Relaxed crystal structures

CsAlSiO4 (Pnma), relaxed in r2SCAN:
{"group": "Pnma", "cell": {"a": 8.854, "b": 5.453, "c": 9.507}, "sites": [["Cs", "4c", 0.0002, 0.25, 0.2023], ["Al", "4c", 0.1846, 0.25, 0.5839], ["Si", "4c", 0.3079, 0.25, 0.9166], ["O", "4c", 0.2463, 0.25, 0.7568], ["O", "4c", 0.4897, 0.25, 0.9152], ["O", "8d", 0.2441, 0.0084, 0.9976]]}
